Relaxed point defects in Sn2W3O8 (R3m)

Each is one defect in a periodic cell, named by the atoms that it adds and removes. Nearby atoms may have rearranged, and its site needn't be the most stable one. Unless it was free, the lattice is the bulk crystal's, which may come from another functional.

O in place of one W atom (O33Sn8W11, charge +2), loosely relaxed in r2SCAN+rVV10:
52
Lattice="-5.704 -3.2932 6.8855 0 6.5864 6.8855 -5.704 3.2932 -6.8855" pbc="T T T"
Sn -5.875 3.106 -4.356
O -4.327 4.081 -1.265
O -7.216 4.131 -1.07
O -5.73 1.669 -1.009
O -2.866 1.666 -1.012
O -5.651 6.543 -0.984
O -8.428 1.558 -0.863
W -4.387 2.535 0.009
W -5.654 4.745 0.046
W -7.264 2.639 0.25
W -8.785 0.015 0.262
O -2.844 3.131 0.926
O -4.212 0.787 1.047
O -1.35 0.817 1.015
O -4.212 5.716 1.038
O -7.031 5.773 1.131
O -5.662 8.141 1.125
O -7.193 0.85 1.172
O -9.983 0.644 1.412
O -8.411 3.366 1.391
O -5.66 3.057 1.453
Sn -2.378 4.665 2.315
Sn -5.654 -0.035 2.403
Sn -8.505 5.154 2.508
Sn -2.67 1.751 4.256
Sn -8.488 1.595 4.36
Sn -5.829 6.643 4.507
O -6.178 -1.808 5.341
O -4.405 1.367 5.259
O -8.547 3.326 5.627
O -4.219 5.741 5.608
O -2.772 3.325 5.66
O -1.403 5.681 5.667
O -7.095 0.802 5.804
O -10.032 5.813 5.807
O -5.725 3.341 5.853
O -7.175 5.766 5.884
O -4.958 -0.389 6.685
W -5.457 1.439 6.741
W -6.83 -0.932 6.788
W -9.793 4.16 6.926
W -7.238 4.163 6.892
W -4.091 4.222 6.864
W -1.54 4.181 6.912
W -2.839 6.377 6.869
O -6.972 2.536 7.813
O -4.233 2.404 7.867
O -5.64 4.9 7.93
O -6.278 0.322 8.311
O -2.836 4.938 8.347
O -8.345 4.996 8.337
Sn -5.692 3.114 11.153

O in place of one W atom (O33Sn8W11, charge +4), loosely relaxed in r2SCAN+rVV10:
52
Lattice="-5.704 -3.2932 6.8855 0 6.5864 6.8855 -5.704 3.2932 -6.8855" pbc="T T T"
Sn -5.834 3.156 -4.384
O -4.301 4.102 -1.178
O -7.197 4.14 -1.088
O -8.484 1.652 -0.963
O -5.736 1.681 -0.961
O -2.887 1.664 -1.015
O -5.646 6.559 -0.961
W -4.353 2.518 0.04
W -5.72 4.719 0.043
W -8.785 0.255 0.16
W -4.132 7.237 0.152
W -7.233 2.681 0.264
O -1.339 0.827 0.985
O -2.831 3.139 0.951
O -4.203 0.786 1.07
O -4.217 5.716 1.141
O -5.655 8.145 1.124
O -7.222 0.849 1.155
O -7.02 5.768 1.154
O -9.981 0.797 1.341
O -8.412 3.378 1.373
O -5.657 3.092 1.461
Sn -5.632 -0.07 2.426
Sn -2.161 4.529 2.409
Sn -8.532 5.161 2.534
Sn -2.662 1.781 4.227
Sn -8.512 1.584 4.353
Sn -5.851 6.641 4.529
O -4.384 1.362 5.232
O -6.214 -1.838 5.276
O -8.582 3.316 5.62
O -4.229 5.738 5.621
O -2.768 3.316 5.68
O -1.397 5.669 5.688
O -7.101 0.815 5.809
O -5.737 3.326 5.838
O -7.255 5.758 5.892
O -9.906 5.754 5.957
O -4.968 -0.416 6.593
W -6.823 -0.945 6.735
W -5.432 1.42 6.703
W -7.217 4.114 6.866
W -4.102 4.218 6.867
W -1.559 4.181 6.938
W -2.846 6.373 6.873
O -4.25 2.388 7.855
O -7.005 2.561 7.867
O -5.663 4.884 7.929
O -8.523 5.074 8.096
O -6.204 0.291 8.279
O -2.855 4.938 8.354
Sn -5.637 3.034 11.219

O in place of one W atom (O33Sn8W11, charge -2), loosely relaxed in r2SCAN+rVV10:
52
Lattice="-5.704 -3.2932 6.8855 0 6.5864 6.8855 -5.704 3.2932 -6.8855" pbc="T T T"
Sn -5.864 3.228 -4.412
O -4.333 4.087 -1.286
O -5.764 1.641 -1.182
O -7.17 4.129 -1.114
O -2.926 1.591 -0.999
O -5.659 6.606 -0.979
O -8.451 1.536 -0.853
W -4.451 2.543 -0.009
W -5.652 4.761 0.057
W -8.719 0.037 0.222
W -7.028 2.62 0.175
O -2.839 3.193 0.898
O -1.363 0.819 0.995
O -4.212 5.794 1.048
O -4.247 0.803 1.087
O -7.059 5.798 1.123
O -5.673 8.189 1.133
O -7.105 0.82 1.156
O -9.903 0.623 1.436
O -8.301 3.287 1.385
O -5.59 3.325 1.522
Sn -5.662 -0.052 2.424
Sn -2.279 4.55 2.385
Sn -8.527 4.992 2.431
Sn -8.585 1.648 4.299
Sn -2.722 1.727 4.301
Sn -5.8 6.565 4.461
O -6.201 -1.679 5.236
O -4.451 1.248 5.198
O -7.142 0.852 5.632
O -8.567 3.359 5.596
O -2.78 3.325 5.674
O -4.248 5.721 5.664
O -1.437 5.703 5.674
O -10.038 5.86 5.828
O -5.713 3.36 5.867
O -7.154 5.746 5.876
W -6.866 -0.796 6.746
W -5.539 1.309 6.722
O -4.908 -0.469 6.866
W -7.244 4.125 6.906
W -9.782 4.171 6.94
W -4.095 4.179 6.912
W -1.551 4.2 6.948
W -2.855 6.39 6.909
O -7.045 2.471 7.779
O -4.247 2.37 7.865
O -5.657 4.861 7.975
O -2.839 4.926 8.401
O -8.337 4.971 8.356
O -6.249 0.271 8.54
Sn -5.725 3.191 11.198

O in place of one W atom (O33Sn8W11, charge -4), loosely relaxed in r2SCAN+rVV10:
52
Lattice="-5.704 -3.2932 6.8855 0 6.5864 6.8855 -5.704 3.2932 -6.8855" pbc="T T T"
Sn -5.733 3.282 -4.444
O -4.357 4.074 -1.305
O -5.75 1.63 -1.196
O -7.205 4.108 -1.093
O -2.908 1.588 -1.01
O -5.699 6.574 -0.953
O -8.446 1.574 -0.848
W -4.444 2.537 -0.018
W -5.663 4.738 0.071
W -7.058 2.56 0.155
O -2.835 3.206 0.885
O -1.342 0.837 0.992
O -4.199 5.713 1.035
O -4.218 0.81 1.098
O -7.082 5.782 1.149
O -7.053 0.775 1.16
O -5.697 8.182 1.16
O -9.819 0.603 1.431
O -8.288 3.254 1.415
O -5.584 3.288 1.516
Sn -2.356 4.645 2.336
Sn -5.631 -0.04 2.438
Sn -8.554 4.957 2.433
Sn -8.608 1.679 4.304
Sn -2.752 1.715 4.33
Sn -5.729 6.589 4.396
O -6.181 -1.679 5.236
O -4.493 1.266 5.219
O -7.162 0.844 5.601
O -8.562 3.38 5.588
O -2.791 3.33 5.694
O -4.231 5.734 5.675
O -1.421 5.69 5.689
O -7.14 5.803 5.7
O -10.013 5.826 5.798
O -5.684 3.373 5.879
W -6.856 -0.768 6.755
W -5.607 1.381 6.752
O -4.948 -0.429 6.893
W -7.278 4.223 6.879
W -4.114 4.197 6.922
W -2.832 6.4 6.92
W -9.792 4.176 6.966
W -1.55 4.192 6.972
W -8.609 6.468 7.053
O -7.046 2.493 7.776
O -4.248 2.387 7.879
O -5.664 4.893 7.992
O -8.5 4.827 8.417
O -2.844 4.937 8.417
O -6.282 0.32 8.569
Sn -5.7 3.188 11.22

O in place of one W atom (O33Sn8W11, charge -1, atomic moments summing to 0.9 μB), loosely relaxed in r2SCAN+rVV10:
52
Lattice="-5.704 -3.2932 6.8855 0 6.5864 6.8855 -5.704 3.2932 -6.8855" pbc="T T T"
Sn -5.851 3.189 -4.389
O -4.332 4.082 -1.286
O -5.773 1.639 -1.191
O -7.167 4.13 -1.122
O -2.909 1.605 -0.999
O -5.651 6.602 -0.976
O -8.466 1.533 -0.855
W -4.466 2.534 -0.015
W -5.655 4.757 0.054
W -8.733 0.046 0.23
W -7.04 2.616 0.164
O -2.858 3.162 0.906
O -1.369 0.815 1.014
O -7.115 0.822 1.15
O -4.253 0.794 1.075
O -7.052 5.795 1.127
O -4.186 5.771 1.05
O -5.666 8.176 1.14
O -9.922 0.637 1.44
O -8.323 3.287 1.37
O -5.605 3.316 1.513
Sn -2.375 4.613 2.328
Sn -5.666 -0.045 2.416
Sn -8.491 4.975 2.447
Sn -8.546 1.624 4.337
Sn -2.692 1.741 4.289
Sn -5.808 6.568 4.447
O -4.428 1.303 5.238
O -6.205 -1.721 5.295
O -8.559 3.352 5.606
O -4.241 5.721 5.647
O -7.121 0.838 5.73
O -2.774 3.327 5.677
O -1.429 5.701 5.682
O -10.037 5.85 5.832
O -5.715 3.346 5.869
O -7.157 5.75 5.868
W -5.495 1.358 6.744
W -6.889 -0.858 6.777
O -4.926 -0.435 6.803
W -7.244 4.15 6.903
W -9.778 4.166 6.944
W -4.1 4.192 6.899
W -1.54 4.193 6.942
W -2.861 6.389 6.899
O -7.009 2.499 7.792
O -4.243 2.373 7.867
O -5.651 4.874 7.969
O -6.294 0.295 8.433
O -2.844 4.931 8.38
O -8.336 4.984 8.357
Sn -5.712 3.167 11.195

O in place of one W atom (O33Sn8W11, charge -3, atomic moments summing to 0.9 μB), loosely relaxed in r2SCAN+rVV10:
52
Lattice="-5.704 -3.2932 6.8855 0 6.5864 6.8855 -5.704 3.2932 -6.8855" pbc="T T T"
Sn -5.786 3.268 -4.436
O -4.346 4.085 -1.289
O -5.744 1.635 -1.185
O -7.188 4.117 -1.096
O -2.92 1.593 -0.999
O -5.685 6.585 -0.954
O -8.428 1.55 -0.851
W -4.448 2.543 -0.008
W -5.656 4.746 0.075
W -8.655 -0.052 0.19
W -7.047 2.589 0.173
O -2.833 3.208 0.885
O -1.351 0.833 0.992
O -4.229 0.811 1.095
O -7.076 5.788 1.143
O -4.216 5.75 1.053
O -5.689 8.187 1.148
O -7.075 0.789 1.155
O -9.861 0.617 1.408
O -8.297 3.27 1.398
O -5.586 3.294 1.531
Sn -5.64 -0.043 2.436
Sn -2.303 4.602 2.358
Sn -8.551 4.978 2.435
Sn -8.599 1.663 4.306
Sn -2.737 1.722 4.319
Sn -5.75 6.583 4.418
O -6.192 -1.691 5.232
O -4.473 1.265 5.207
O -7.15 0.84 5.6
O -8.57 3.366 5.596
O -2.788 3.33 5.688
O -4.237 5.729 5.669
O -1.431 5.691 5.685
O -10.022 5.83 5.806
O -7.141 5.774 5.76
O -5.702 3.367 5.882
W -6.856 -0.783 6.743
W -5.579 1.355 6.733
O -4.927 -0.448 6.854
W -7.272 4.187 6.889
W -4.107 4.194 6.92
W -2.843 6.396 6.918
W -9.787 4.173 6.962
W -1.557 4.196 6.967
O -7.047 2.481 7.768
O -4.25 2.382 7.873
O -5.67 4.887 7.981
O -8.447 4.885 8.407
O -2.847 4.935 8.416
O -6.252 0.297 8.546
Sn -5.716 3.177 11.209

O in place of one Sn atom (O33Sn7W12, charge +2), loosely relaxed in r2SCAN+rVV10:
52
Lattice="-5.704 -3.2932 6.8855 0 6.5864 6.8855 -5.704 3.2932 -6.8855" pbc="T T T"
Sn -5.707 3.292 -4.55
O -7.092 4.11 -1.172
O -5.688 1.69 -1.144
O -4.255 4.131 -1.133
O -8.513 1.653 -0.951
O -2.841 1.681 -1.011
O -5.654 6.578 -1
W -6.951 2.59 0.089
W -4.403 2.575 0.076
W -5.699 4.764 0.075
O -1.457 0.814 1.015
O -5.723 8.213 1.018
O -7.104 0.831 1.125
O -4.235 0.807 1.063
O -9.866 0.892 1.137
O -8.535 3.328 1.14
O -7.128 5.806 1.07
O -2.804 3.266 1.182
O -4.284 5.819 1.159
O -5.695 3.287 1.529
Sn -5.616 -0.063 2.438
Sn -8.58 5.069 2.453
Sn -2.597 5.098 2.836
Sn -8.587 1.641 4.311
Sn -2.819 1.612 4.316
Sn -5.728 6.659 4.337
O -1.501 5.712 5.544
O -2.864 3.284 5.622
O -4.293 5.753 5.621
O -7.153 0.85 5.7
O -4.265 0.854 5.704
O -8.542 3.266 5.702
O -7.095 5.755 5.712
O -5.753 3.261 5.9
O -5.656 -1.541 5.962
O -9.872 5.753 5.955
W -1.576 4.2 6.845
W -2.854 6.409 6.841
W -4.333 -0.709 6.939
W -5.717 1.475 6.918
W -7.278 4.183 6.925
W -4.131 4.201 6.859
W -8.489 6.468 6.939
W -7.138 -0.688 6.961
W -9.862 4.045 6.971
O -4.314 2.486 7.949
O -5.706 4.909 7.948
O -7.073 2.499 8.041
O -5.695 -0.187 8.321
O -8.715 5.045 8.334
O -2.826 4.954 8.289
O -6.767 2.66 11.052

O in place of one Sn atom (O33Sn7W12, charge -2), loosely relaxed in r2SCAN+rVV10:
52
Lattice="-5.704 -3.2932 6.8855 0 6.5864 6.8855 -5.704 3.2932 -6.8855" pbc="T T T"
O -3.882 2.404 -3.268
O -7.14 4.116 -1.209
O -5.737 1.709 -1.149
O -4.333 4.1 -1.114
O -8.612 1.645 -0.968
O -5.716 6.585 -1.005
O -2.912 1.655 -0.868
W -8.786 -0.051 0.132
W -7.02 2.583 0.068
W -4.497 2.567 0.129
W -5.745 4.774 0.067
O -10.014 0.877 1.092
O -7.222 0.854 1.1
O -1.543 0.897 1.149
O -8.621 3.328 1.08
O -7.172 5.77 1.082
O -4.304 5.8 1.089
O -5.702 8.12 1.055
O -4.34 0.82 1.151
O -2.902 3.312 1.162
O -5.792 3.328 1.554
Sn -5.794 -0.111 2.345
Sn -8.675 5.012 2.368
Sn -2.843 5 2.379
Sn -5.103 7.447 3.852
Sn -8.83 0.95 4.015
Sn -2.833 1.647 4.316
O -4.353 0.791 5.58
O -8.635 3.29 5.637
O -2.825 3.331 5.609
O -10.051 5.804 5.649
O -5.761 -1.642 5.701
O -7.227 0.711 5.668
O -4.206 5.85 5.654
O -1.439 5.797 5.691
O -5.76 3.301 5.754
O -7.277 5.783 5.855
W -7.284 4.164 6.713
W -5.781 1.463 6.816
W -4.127 4.255 6.811
W -4.5 -0.674 6.914
W -9.88 4.229 6.865
W -1.575 4.23 6.927
W -7.028 -0.778 6.992
W -2.85 6.424 6.977
O -4.342 2.481 7.828
O -7.15 2.515 7.895
O -5.709 4.881 7.873
O -8.343 4.994 8.215
O -5.726 0.091 8.365
O -2.907 4.897 8.367
Sn -5.789 3.346 11.233

O in place of one Sn atom (O33Sn7W12, charge -4), loosely relaxed in r2SCAN+rVV10:
52
Lattice="-5.704 -3.2932 6.8855 0 6.5864 6.8855 -5.704 3.2932 -6.8855" pbc="T T T"
O -3.806 3.016 -3.329
O -5.711 1.763 -1.297
O -7.142 4.138 -1.242
O -8.597 1.638 -1.057
O -4.322 4.195 -1.103
O -2.937 1.592 -0.986
O -5.781 6.572 -0.921
W -7.015 2.545 -0.024
W -4.503 2.563 0.031
W -5.765 4.756 0.08
O -7.176 0.828 1.027
O -9.96 0.894 1
O -8.599 3.297 1.003
O -4.356 0.835 1.099
O -1.565 0.891 1.089
O -2.909 3.275 1.085
O -7.187 5.725 1.166
O -4.344 5.739 1.163
O -5.742 8.096 1.214
O -5.791 3.247 1.499
Sn -5.803 -0.029 2.356
Sn -8.683 4.875 2.392
Sn -2.834 4.912 2.371
Sn -4.622 7.84 3.592
Sn -8.68 1.462 4.134
Sn -2.889 1.693 4.37
O -5.774 -1.66 5.594
O -7.207 0.754 5.618
O -4.345 0.796 5.601
O -7.262 5.72 5.629
O -8.681 3.283 5.708
O -2.849 3.289 5.738
O -10.077 5.723 5.659
O -4.249 5.722 5.722
O -1.46 5.724 5.745
O -5.744 3.275 5.871
W -5.783 1.428 6.845
W -7.371 4.225 6.824
W -7.028 -0.802 6.911
W -4.487 -0.797 6.879
W -9.901 4.21 6.949
W -4.169 4.219 6.919
W -8.633 6.396 6.883
W -1.603 4.214 7.044
W -2.889 6.388 6.985
O -7.16 2.441 7.924
O -4.368 2.418 7.932
O -5.768 4.885 7.979
O -5.75 -0.024 8.338
O -8.564 4.914 8.354
O -2.944 4.926 8.462
Sn -5.808 3.229 11.257

O in place of one Sn atom (O33Sn7W12, charge +1, atomic moments summing to 1 μB), loosely relaxed in r2SCAN+rVV10:
52
Lattice="-5.704 -3.2932 6.8855 0 6.5864 6.8855 -5.704 3.2932 -6.8855" pbc="T T T"
Sn -5.707 3.295 -4.539
O -5.69 1.693 -1.159
O -7.099 4.122 -1.167
O -4.261 4.127 -1.153
O -8.522 1.662 -0.954
O -2.838 1.682 -1.005
O -5.668 6.567 -0.99
W -6.952 2.588 0.086
W -4.411 2.578 0.072
W -5.682 4.782 0.078
O -1.459 0.82 1.031
O -5.71 8.235 1.027
O -7.098 0.848 1.108
O -4.239 0.812 1.064
O -9.873 0.859 1.129
O -7.131 5.81 1.077
O -4.299 5.814 1.107
O -8.54 3.321 1.15
O -2.813 3.276 1.183
O -5.685 3.283 1.531
Sn -5.648 -0.036 2.425
Sn -8.565 5.062 2.459
Sn -2.726 5.12 2.757
O -1.139 5.927 4.143
Sn -2.816 1.625 4.339
Sn -8.577 1.654 4.333
Sn -5.726 6.643 4.348
O -1.514 5.709 5.537
O -2.86 3.288 5.643
O -4.293 5.747 5.639
O -4.261 0.848 5.719
O -7.144 0.851 5.712
O -8.522 3.285 5.69
O -7.087 5.741 5.706
O -9.892 5.765 5.822
O -5.724 3.249 5.924
O -5.669 -1.541 5.966
W -2.849 6.407 6.85
W -4.319 -0.733 6.935
W -5.711 1.471 6.941
W -9.825 4.147 6.921
W -7.272 4.184 6.944
W -4.122 4.202 6.883
W -1.559 4.208 6.854
W -8.5 6.415 6.932
W -7.135 -0.684 6.973
O -4.304 2.479 7.972
O -5.686 4.912 7.973
O -7.077 2.476 8.051
O -5.688 -0.206 8.328
O -2.813 4.961 8.307
O -8.628 4.985 8.374

O in place of one Sn atom (O33Sn7W12, charge -3, atomic moments summing to 1 μB), loosely relaxed in r2SCAN+rVV10:
52
Lattice="-5.704 -3.2932 6.8855 0 6.5864 6.8855 -5.704 3.2932 -6.8855" pbc="T T T"
O -3.882 2.48 -3.244
O -5.725 1.719 -1.165
O -7.136 4.12 -1.213
O -4.332 4.121 -1.109
O -8.599 1.668 -1.002
O -5.746 6.58 -0.982
O -2.914 1.647 -0.876
W -7.019 2.576 0.056
W -4.492 2.573 0.12
W -5.75 4.774 0.078
O -9.95 0.896 1.046
O -7.194 0.842 1.081
O -1.542 0.893 1.143
O -8.605 3.329 1.068
O -7.182 5.762 1.103
O -4.316 5.789 1.104
O -5.732 8.121 1.087
O -4.34 0.83 1.154
O -2.898 3.311 1.153
O -5.788 3.315 1.554
Sn -5.795 -0.087 2.352
Sn -8.683 4.987 2.375
Sn -2.83 5.004 2.364
Sn -5.051 7.481 3.837
Sn -8.827 1.019 4.018
Sn -2.851 1.655 4.339
O -7.214 0.713 5.649
O -4.337 0.792 5.593
O -8.651 3.312 5.646
O -2.84 3.327 5.637
O -10.061 5.785 5.627
O -5.763 -1.645 5.672
O -7.242 5.802 5.73
O -4.213 5.839 5.667
O -1.452 5.785 5.703
O -5.746 3.29 5.785
W -7.328 4.197 6.739
W -5.774 1.453 6.818
W -4.149 4.253 6.832
W -4.482 -0.725 6.91
W -9.891 4.243 6.886
W -8.697 6.465 6.926
W -7.018 -0.779 6.977
W -1.588 4.232 6.956
W -2.858 6.423 6.99
O -7.14 2.489 7.888
O -4.347 2.478 7.856
O -5.736 4.899 7.892
O -8.438 4.937 8.263
O -5.725 0.057 8.363
O -2.924 4.906 8.393
Sn -5.803 3.322 11.239

W in place of one O atom (O31Sn8W13, charge +2), loosely relaxed in r2SCAN+rVV10:
52
Lattice="-5.704 -3.2932 6.8855 0 6.5864 6.8855 -5.704 3.2932 -6.8855" pbc="T T T"
Sn -5.77 3.291 -4.449
O -5.63 1.594 -1.27
O -8.554 1.639 -1.172
O -4.31 4.103 -1.185
O -7.124 4.165 -1.207
O -2.839 1.629 -0.994
O -5.659 6.56 -0.936
W -6.959 2.476 -0.123
W -4.416 2.527 0.02
W -5.719 4.751 0.067
O -1.397 0.825 1.043
O -4.199 0.805 1.091
O -9.893 0.877 1.13
O -8.55 3.195 1.117
O -2.844 3.261 1.064
O -7.113 5.753 1.116
O -4.266 5.755 1.095
O -5.687 8.222 1.127
O -5.718 3.259 1.466
W -8.044 1.355 1.889
Sn -5.724 0.023 2.171
Sn -2.819 4.911 2.399
Sn -8.578 4.992 2.437
Sn -2.809 1.677 4.299
Sn -5.6 6.524 4.264
Sn -8.621 1.693 4.509
O -5.723 -1.641 5.6
O -4.283 0.843 5.608
O -7.04 5.73 5.632
O -7.138 0.833 5.662
O -8.551 3.333 5.712
O -2.808 3.296 5.656
O -10.029 5.736 5.699
O -4.231 5.733 5.668
O -1.404 5.726 5.653
O -5.682 3.289 5.896
W -4.463 -0.714 6.773
W -8.476 6.435 6.77
W -6.98 -0.744 6.877
W -5.696 1.48 6.884
W -7.243 4.212 6.922
W -4.076 4.18 6.89
W -1.545 4.189 6.918
W -2.805 6.382 6.884
W -9.824 4.222 6.962
O -4.262 2.449 7.939
O -7.095 2.477 7.964
O -5.647 4.888 7.993
O -5.663 -0.024 8.295
O -2.818 4.928 8.353
O -8.529 4.973 8.363
Sn -5.7 3.241 11.185

W in place of one O atom (O31Sn8W13, charge +4), loosely relaxed in r2SCAN+rVV10:
52
Lattice="-5.704 -3.2932 6.8855 0 6.5864 6.8855 -5.704 3.2932 -6.8855" pbc="T T T"
Sn -5.784 3.299 -4.429
O -5.602 1.603 -1.368
O -7.117 4.186 -1.267
O -8.535 1.625 -1.173
O -4.309 4.105 -1.098
O -2.859 1.635 -1.016
O -5.631 6.553 -0.943
W -6.928 2.48 -0.222
W -4.417 2.454 -0.016
W -5.817 4.785 0.065
O -1.403 0.817 1.04
O -2.861 3.237 1.028
O -4.223 0.794 1.058
O -8.517 3.185 1.059
O -7.14 5.733 1.114
O -4.313 5.752 1.054
O -5.699 8.213 1.13
O -9.839 0.93 1.195
O -5.69 3.271 1.394
W -7.992 1.46 1.911
Sn -5.725 0.002 2.212
Sn -2.829 4.892 2.368
Sn -8.632 4.995 2.461
Sn -5.605 6.455 4.225
Sn -2.871 1.704 4.251
Sn -8.625 1.682 4.574
O -5.722 -1.655 5.607
O -4.292 0.841 5.599
O -1.392 5.722 5.643
O -7.13 0.822 5.665
O -2.813 3.286 5.655
O -4.231 5.724 5.666
O -7.017 5.762 5.695
O -8.549 3.344 5.751
O -9.981 5.76 5.822
O -5.699 3.308 5.903
W -4.467 -0.714 6.763
W -6.975 -0.758 6.879
W -5.698 1.48 6.882
W -7.227 4.23 6.936
W -4.077 4.178 6.88
W -1.555 4.197 6.904
W -2.792 6.374 6.868
W -8.4 6.504 6.887
W -9.848 4.217 6.996
O -4.266 2.441 7.932
O -7.098 2.48 7.956
O -5.641 4.87 8.018
O -5.664 -0.014 8.287
O -2.817 4.931 8.334
O -8.606 4.911 8.381
Sn -5.633 3.222 11.211

W in place of one O atom (O31Sn8W13, charge +6), loosely relaxed in r2SCAN+rVV10:
52
Lattice="-5.704 -3.2932 6.8855 0 6.5864 6.8855 -5.704 3.2932 -6.8855" pbc="T T T"
Sn -5.712 3.161 -4.44
O -5.704 1.709 -1.121
O -7.099 4.105 -1.128
O -4.313 4.106 -1.124
O -8.567 1.648 -0.939
O -2.841 1.653 -0.94
O -5.705 6.613 -0.92
W -6.979 2.579 0.13
W -4.434 2.579 0.132
W -5.708 4.786 0.122
O -9.959 0.832 1.124
O -7.155 0.814 1.11
O -4.249 0.818 1.113
O -1.447 0.836 1.12
O -8.603 3.244 1.128
O -2.806 3.245 1.126
O -7.144 5.801 1.143
O -4.264 5.797 1.143
O -5.704 8.176 1.057
O -5.708 3.323 1.599
Sn -5.705 -0.029 2.456
Sn -8.541 4.868 2.465
Sn -2.872 4.865 2.466
Sn -5.702 6.815 4.349
Sn -8.611 1.523 4.393
Sn -2.805 1.529 4.394
W -5.708 3.65 5.073
O -5.704 -1.672 5.668
O -8.657 3.278 5.67
O -2.75 3.279 5.672
O -7.181 5.827 5.721
O -4.227 5.837 5.723
O -7.096 0.705 5.796
O -4.308 0.701 5.804
O -9.997 5.785 5.76
O -1.41 5.788 5.763
W -5.702 1.815 6.643
W -7 -0.881 6.949
W -4.194 4.065 6.948
W -9.822 4.169 6.912
W -1.587 4.172 6.912
W -8.515 6.429 6.901
W -2.894 6.436 6.901
W -4.41 -0.887 6.953
W -7.216 4.058 6.954
O -4.32 2.447 7.946
O -7.084 2.442 7.95
O -5.704 4.879 7.972
O -5.704 0.131 8.078
O -8.513 5.062 8.325
O -2.895 5.066 8.322
Sn -5.704 3.226 11.205

W in place of one O atom (O31Sn8W13, charge -2, atomic moments summing to 1.6 μB), loosely relaxed in r2SCAN+rVV10:
52
Lattice="-5.704 -3.2932 6.8855 0 6.5864 6.8855 -5.704 3.2932 -6.8855" pbc="T T T"
Sn -5.701 3.298 -4.482
O -5.706 1.646 -1.063
O -7.137 4.121 -1.062
O -8.588 1.639 -0.971
O -2.821 1.638 -0.964
O -4.261 4.124 -1.041
O -5.704 6.617 -0.976
W -6.986 2.557 0.166
W -4.428 2.554 0.169
W -5.706 4.775 0.163
O -9.993 0.822 1.072
O -7.204 0.756 1.13
O -4.208 0.756 1.129
O -1.414 0.822 1.08
O -8.649 3.273 1.131
O -2.76 3.275 1.137
O -7.155 5.868 1.119
O -4.251 5.872 1.121
O -5.702 8.256 1.068
W -5.707 3.29 2.418
Sn -5.708 0.094 2.474
Sn -8.474 4.898 2.457
Sn -2.924 4.912 2.452
Sn -8.592 1.63 4.373
Sn -2.81 1.632 4.377
Sn -5.698 6.656 4.367
O -8.56 3.319 5.645
O -9.981 5.776 5.621
O -7.147 5.77 5.64
O -4.257 5.768 5.644
O -1.429 5.773 5.633
O -5.705 -1.637 5.653
O -7.117 0.813 5.656
O -4.289 0.816 5.658
O -2.847 3.318 5.652
O -5.703 3.297 5.863
W -6.968 -0.729 6.913
W -4.442 -0.73 6.909
W -5.703 1.48 6.921
W -9.831 4.228 6.892
W -7.281 4.218 6.9
W -4.128 4.216 6.907
W -1.577 4.226 6.898
W -8.565 6.409 6.898
W -2.844 6.408 6.906
O -7.133 2.478 7.94
O -4.278 2.478 7.948
O -5.705 4.95 7.935
O -5.702 0.005 8.374
O -2.848 4.947 8.362
O -8.562 4.95 8.356
Sn -5.717 3.324 11.175

W in place of one O atom (O31Sn8W13, charge -4, atomic moments summing to 1.5 μB), loosely relaxed in r2SCAN+rVV10:
52
Lattice="-5.704 -3.2932 6.8855 0 6.5864 6.8855 -5.704 3.2932 -6.8855" pbc="T T T"
Sn -5.694 3.323 -4.498
O -5.709 6.574 -0.96
O -8.561 1.632 -0.935
O -2.869 1.644 -0.931
O -7.173 4.107 -0.942
O -4.322 4.088 -0.921
O -5.718 1.664 -0.83
W -5.72 4.755 0.2
W -7.049 2.594 0.346
W -4.391 2.599 0.354
O -10.017 0.824 1.031
O -1.398 0.842 1.042
O -5.693 8.275 1.043
O -8.762 3.29 1.149
O -2.684 3.301 1.138
O -7.258 0.708 1.197
O -4.162 0.714 1.19
O -7.136 5.918 1.17
O -4.298 5.898 1.168
Sn -5.693 -0.004 2.493
Sn -8.362 4.871 2.539
W -5.73 3.091 2.571
Sn -3.282 4.725 2.658
Sn -8.184 1.864 3.985
Sn -2.905 1.674 4.259
Sn -5.704 6.838 4.49
O -5.718 -1.65 5.575
O -7.101 0.837 5.58
O -4.283 0.806 5.603
O -8.555 3.326 5.594
O -2.811 3.336 5.599
O -9.993 5.759 5.615
O -7.147 5.796 5.629
O -4.247 5.799 5.625
O -1.411 5.777 5.622
O -5.688 3.311 5.769
W -6.971 -0.699 6.845
W -4.466 -0.728 6.854
W -5.71 1.504 6.859
W -9.812 4.191 6.88
W -7.279 4.187 6.861
W -4.111 4.203 6.867
W -1.575 4.222 6.893
W -8.573 6.387 6.891
W -2.833 6.404 6.898
O -7.066 2.512 7.866
O -4.261 2.487 7.858
O -5.688 4.95 7.866
O -5.72 0.011 8.303
O -8.555 4.914 8.333
O -2.841 4.938 8.346
Sn -5.716 3.268 11.106

W in place of one O atom (O31Sn8W13, charge +3, atomic moments summing to 0.9 μB), loosely relaxed in r2SCAN+rVV10:
52
Lattice="-5.704 -3.2932 6.8855 0 6.5864 6.8855 -5.704 3.2932 -6.8855" pbc="T T T"
Sn -5.776 3.304 -4.434
O -5.615 1.597 -1.325
O -8.553 1.623 -1.184
O -7.117 4.176 -1.247
O -4.309 4.105 -1.149
O -2.847 1.628 -1.005
O -5.643 6.561 -0.935
W -6.952 2.477 -0.195
W -4.414 2.491 -0.004
W -5.765 4.767 0.063
O -1.399 0.822 1.043
O -2.856 3.251 1.05
O -4.213 0.798 1.072
O -8.535 3.201 1.08
O -7.126 5.743 1.113
O -4.289 5.75 1.076
O -5.695 8.221 1.137
O -9.856 0.904 1.171
O -5.733 3.241 1.422
W -8.009 1.426 1.908
Sn -5.728 0.013 2.185
Sn -2.821 4.903 2.385
Sn -8.603 4.993 2.444
Sn -5.6 6.482 4.243
Sn -2.843 1.695 4.275
Sn -8.623 1.702 4.543
O -5.726 -1.649 5.606
O -4.291 0.838 5.599
O -7.139 0.83 5.664
O -8.552 3.344 5.747
O -2.807 3.292 5.655
O -7.028 5.746 5.668
O -4.228 5.727 5.667
O -1.394 5.723 5.651
O -10.003 5.748 5.773
O -5.69 3.3 5.898
W -4.464 -0.716 6.767
W -8.434 6.474 6.833
W -6.983 -0.749 6.876
W -5.696 1.48 6.879
W -7.227 4.222 6.931
W -4.073 4.177 6.885
W -1.551 4.194 6.914
W -2.796 6.377 6.877
W -9.845 4.221 6.991
O -4.264 2.445 7.933
O -7.094 2.479 7.96
O -5.64 4.876 8.009
O -5.661 -0.019 8.287
O -2.818 4.927 8.347
O -8.566 4.923 8.375
Sn -5.663 3.231 11.202
